Relaxed structures from a DFT study of N on O's site in amorphous InGaZnO4

They can include metastable forms and reference structures, such as a clean host or a free molecule. Learned potentials proposed many of the starting structures, and made any amorphous part.

A periodic cell (Ga24In24NO95Zn24, charge -1), relaxed in HSE06:
168
Lattice="12.9211 0 0 0 12.9211 0 0 0 12.9211" pbc="T T T"
Zn 11.934 5.262 0.094
Ga 8.877 6.851 0.177
O 9.111 11.503 0.214
O 8.353 3.679 0.271
In 3.711 4.685 0.468
O 2.858 6.743 0.47
Ga 10.024 0.089 0.605
O 5.94 7.878 0.625
Ga 4.106 8.169 0.815
O 1.236 11.212 0.857
O 11.42 9.708 1.03
O 6.48 1.524 1.145
O 5.809 4.888 1.089
O 3.503 2.527 1.256
In 7.395 9.734 1.278
O 0.562 2.592 1.448
O 9.655 1.661 1.464
In 12.08 7.829 1.512
Ga 12.503 11.055 1.533
Ga 7.964 2.465 1.631
O 12.876 5.891 1.608
O 11.506 12.636 1.618
O 3.623 9.682 1.671
O 8.135 6.506 1.861
In 11.51 2.71 2.038
Ga 6.226 6.471 2.005
In 2.931 11.595 2.036
Ga 2.053 3.148 2.318
Zn 1.67 6.514 2.319
Zn 4.921 1.439 2.393
O 2.837 4.859 2.388
O 4.517 7.269 2.607
O 0.875 8.41 2.626
O 6.082 9.981 2.842
O 10.794 4.404 2.915
O 8.742 9.926 2.932
N 3.771 0.12 3.113
Zn 9.422 5.708 3.103
O 10.725 7.335 3.172
O 8.134 2.958 3.357
O 12.54 10.946 3.392
O 4.986 2.878 3.712
Zn 12.247 5.404 3.698
In 4.155 9.187 3.669
In 11.317 12.609 3.831
O 11.603 1.773 3.936
Zn 3.94 5.931 3.939
O 6.235 5.879 3.917
Ga 9.78 8.717 3.876
Ga 0.824 9.667 3.969
O 9.197 0.219 4.062
O 1.9 2.787 4.097
O 2.474 10.503 4.052
O 1.043 6.051 4.216
Ga 7.189 9.735 4.264
Zn 9.638 2.176 4.354
In 6.644 3.866 4.372
O 8.121 8.182 4.664
Ga 3.575 2.999 4.871
O 8.685 5.334 4.979
In 2.979 12.745 4.958
O 3.317 7.638 5.099
O 0.948 0.252 5.183
Ga 7.41 6.645 5.191
Ga 7.89 12.75 5.232
O 5.469 9.448 5.317
O 10.57 9.475 5.348
In 0.249 2.412 5.354
O 3.867 4.725 5.448
O 6.151 0.191 5.516
O 12.029 4.305 5.49
Ga 1.539 7.236 5.459
O 0.497 8.76 5.616
O 7.764 10.892 5.614
O 11.291 12.31 5.869
O 3.619 1.633 6.105
O 9.552 2.713 6.201
O 6.415 3.448 6.345
In 10.115 4.714 6.471
Zn 4.693 7.99 6.547
In 9.789 11.062 6.466
In 5.599 11.201 6.617
O 3.563 11.665 6.64
Ga 12.905 12.63 6.66
O 6.51 6.876 6.777
In 11.71 8.529 6.889
In 5.691 1.616 7.01
O 1.593 3.56 6.986
O 10.52 6.834 7.023
O 8.673 12.844 6.973
Zn 0.086 4.887 7.068
O 1.281 6.442 7.162
O 12.914 1.457 7.261
In 3.031 5.091 7.272
Zn 6.673 4.995 7.444
Ga 9.098 1.624 7.553
Zn 2.293 10.751 7.662
O 0.464 11.199 7.663
Zn 2.41 1.955 7.763
O 3.932 6.84 7.951
O 5.528 9.61 8.013
O 10.697 10.103 8.042
O 8.606 5.102 8.087
O 11.523 4.317 8.207
O 5.79 12.619 8.224
Zn 6.709 8.131 8.364
Ga 9.417 6.731 8.531
O 7.561 1.978 8.553
O 4.392 2.053 8.571
Zn 12.039 2.392 8.637
Zn 1.697 7.705 8.708
O 2.783 9.284 8.749
O 10.328 1.473 8.879
O 12.729 8.379 8.914
O 8.477 8.265 8.954
O 2.154 0.533 9.125
O 5.966 4.897 9.188
Zn 7.359 0.112 9.276
O 3.12 4.408 9.278
In 12.401 10.436 9.42
Ga 4.42 9.535 9.527
Zn 9.422 9.843 9.518
In 4.202 0.166 9.557
Zn 7.973 3.745 9.59
In 4.441 6.265 9.903
O 8.934 11.828 9.932
Ga 11.259 4.661 10.037
O 10.454 6.395 9.964
O 11.975 12.495 9.959
In 4.848 3.359 10.119
Ga 10.292 0.216 10.18
O 5.516 8.095 10.175
Ga 0.837 0.009 10.305
O 12.772 3.164 10.275
O 2.263 6.672 10.388
O 4.17 11.146 10.408
In 1.454 4.596 10.489
O 1.133 11.108 10.545
O 9.717 3.754 10.573
O 10.881 9.578 10.817
In 11.795 7.627 10.913
O 12.586 5.576 11.12
O 6.563 12.895 11.12
O 4.378 1.58 11.239
O 6.748 3.199 11.189
O 4.774 5.01 11.598
Zn 7.904 11.61 11.662
O 9.968 1.019 11.84
Zn 6.719 8.116 11.751
O 1.012 0.897 11.886
O 7.637 6.217 11.876
Ga 1.982 7.564 11.975
O 3.308 8.888 11.986
In 2.351 10.699 12.079
Zn 5.209 11.623 12.052
Zn 6.237 1.559 12.161
Ga 9.728 2.912 12.182
O 2.123 3.665 12.191
Zn 0.224 2.645 12.287
O 0.327 8.176 12.292
Ga 6.757 4.678 12.381
O 6.566 10.343 12.359
In 2.851 1.407 12.606
Zn 10.117 9.849 12.601
O 8.549 8.661 12.759
O 11.373 3.389 12.906
O 10.703 6.838 12.909
O 3.578 12.269 12.875
